Relaxed structures: R-3c Ga2O3(01-12) on R-3c Al2O3(01-12)

1 cell of Ga2O3(01-12) on 1 of Al2O3(01-12), with [2-1-10] along [2-1-10]; the film is strained by −3.9% and −4.7% in the plane and +5.6% along its normal. The learned potential PET-MAD placed the film on the substrate, for up to three pairs of terminations. DFT then relaxed up to 6 Å on each side of the interface, with the rest of the substrate held and the rest of the film rigid, and the same atoms of each slab alone.

The interface (20 Al, 20 Ga and 60 O atoms), relaxed in r2SCAN+rVV10:
100
Lattice="4.7491 0 0 0 5.1145 0 0 0 50.4" pbc="T T F"
O 3.141 1.017 7.671
O 3.983 3.575 7.672
Al 4.614 0.123 8.079
Al 2.51 2.68 8.079
O 0.93 1.597 8.585
O 1.445 4.154 8.585
Al 2.357 0.474 9.36
Al 0.019 3.032 9.361
O 3.11 2.291 9.81
O 4.014 4.849 9.811
O 1.638 0.562 11.086
O 0.736 3.118 11.087
Al 2.376 2.348 11.472
Al 4.748 4.905 11.473
O 3.829 1.233 12.18
O 3.295 3.791 12.18
Al 2.375 0.119 12.888
Al 0 2.676 12.888
O 1.647 1.909 13.244
O 0.727 4.466 13.244
O 3.102 0.206 14.589
O 4.022 2.763 14.589
Al 2.375 1.996 14.944
Al 0 4.553 14.944
O 0.92 0.881 15.652
O 1.454 3.438 15.652
Al 0 2.323 16.36
Al 2.375 4.881 16.36
O 3.102 1.556 16.715
O 4.022 4.114 16.715
O 0.727 2.411 18.061
O 1.647 4.968 18.061
Al 2.375 1.643 18.416
Al 0 4.201 18.416
O 3.829 0.528 19.126
O 3.295 3.085 19.125
Al 0.001 1.969 19.835
Al 2.374 4.526 19.835
O 1.648 1.203 20.195
O 0.726 3.761 20.195
O 4.025 2.051 21.535
O 3.096 4.608 21.535
Al 2.381 1.284 21.894
Al 4.741 3.842 21.894
O 0.922 0.165 22.621
O 1.451 2.722 22.62
Al 0.011 1.615 23.329
Al 2.362 4.172 23.329
O 3.132 0.827 23.654
O 3.989 3.384 23.654
O 0.685 1.697 25.055
O 1.687 4.256 25.055
Ga 2.373 0.961 25.413
Ga 0 3.518 25.413
O 3.296 2.38 26.266
O 3.827 4.938 26.266
Ga 4.717 1.26 27.109
Ga 2.405 3.817 27.108
O 1.651 0.504 27.422
O 0.72 3.063 27.422
O 4.028 1.403 28.894
O 3.093 3.959 28.894
Ga 2.35 0.645 29.211
Ga 0.022 3.202 29.212
O 1.448 2.076 30.066
O 0.924 4.634 30.066
Ga 0.02 0.948 30.926
Ga 2.353 3.506 30.925
O 4.033 2.754 31.249
O 3.089 0.196 31.25
O 0.715 1.092 32.718
O 1.658 3.649 32.717
Ga 2.394 0.341 33.042
Ga 4.727 2.899 33.041
O 3.303 1.768 33.9
O 3.819 4.324 33.901
Ga 4.727 0.637 34.758
Ga 2.394 3.194 34.759
O 0.715 2.442 35.083
O 1.658 5 35.083
O 4.032 0.781 36.55
O 3.089 3.338 36.551
Ga 2.352 0.03 36.874
Ga 0.02 2.587 36.875
O 1.444 1.456 37.734
O 0.928 4.014 37.733
Ga 0.017 0.326 38.587
Ga 2.354 2.885 38.586
O 4.028 2.123 38.93
O 3.092 4.681 38.931
O 0.726 0.445 40.36
O 1.648 3.004 40.36
Ga 4.695 2.258 40.739
Ga 2.427 4.816 40.741
O 3.278 1.155 41.602
O 3.846 3.711 41.603
Ga 0.148 0.018 42.285
Ga 2.225 2.575 42.285
O 0.66 1.739 42.73
O 1.717 4.299 42.727

The strained slab of R-3c Ga2O3(01-12) alone (20 Ga and 30 O atoms), relaxed in r2SCAN+rVV10:
50
Lattice="4.7491 0 0 0 5.1145 0 0 0 30.72" pbc="T T F"
O 0.662 1.784 6.554
O 1.704 4.341 6.554
Ga 2.228 0.95 6.979
Ga 0.139 3.508 6.979
O 3.277 2.379 7.659
O 3.839 4.936 7.659
Ga 4.696 1.274 8.52
Ga 2.419 3.832 8.52
O 1.646 0.531 8.907
O 0.721 3.088 8.907
O 4.026 1.404 10.329
O 3.089 3.961 10.329
Ga 2.352 0.644 10.675
Ga 0.014 3.201 10.676
O 1.443 2.072 11.531
O 0.923 4.63 11.531
Ga 0.017 0.943 12.381
Ga 2.349 3.5 12.38
O 3.086 0.191 12.706
O 4.03 2.749 12.705
O 0.712 1.086 14.174
O 1.655 3.644 14.173
Ga 2.392 0.335 14.497
Ga 4.724 2.893 14.497
O 3.3 1.762 15.355
O 3.816 4.319 15.356
Ga 4.724 0.632 16.213
Ga 2.391 3.189 16.214
O 0.712 2.437 16.539
O 1.655 4.995 16.538
O 4.029 0.775 18.006
O 3.086 3.332 18.007
Ga 2.349 0.025 18.33
Ga 0.017 2.581 18.33
O 1.441 1.45 19.189
O 0.925 4.008 19.188
Ga 0.014 0.321 20.042
Ga 2.351 2.879 20.041
O 4.025 2.118 20.386
O 3.089 4.676 20.387
O 0.723 0.439 21.815
O 1.645 2.999 21.816
Ga 4.692 2.252 22.195
Ga 2.424 4.81 22.197
O 3.275 1.15 23.057
O 3.843 3.705 23.058
Ga 0.145 0.013 23.74
Ga 2.222 2.57 23.741
O 0.657 1.734 24.186
O 1.714 4.294 24.182
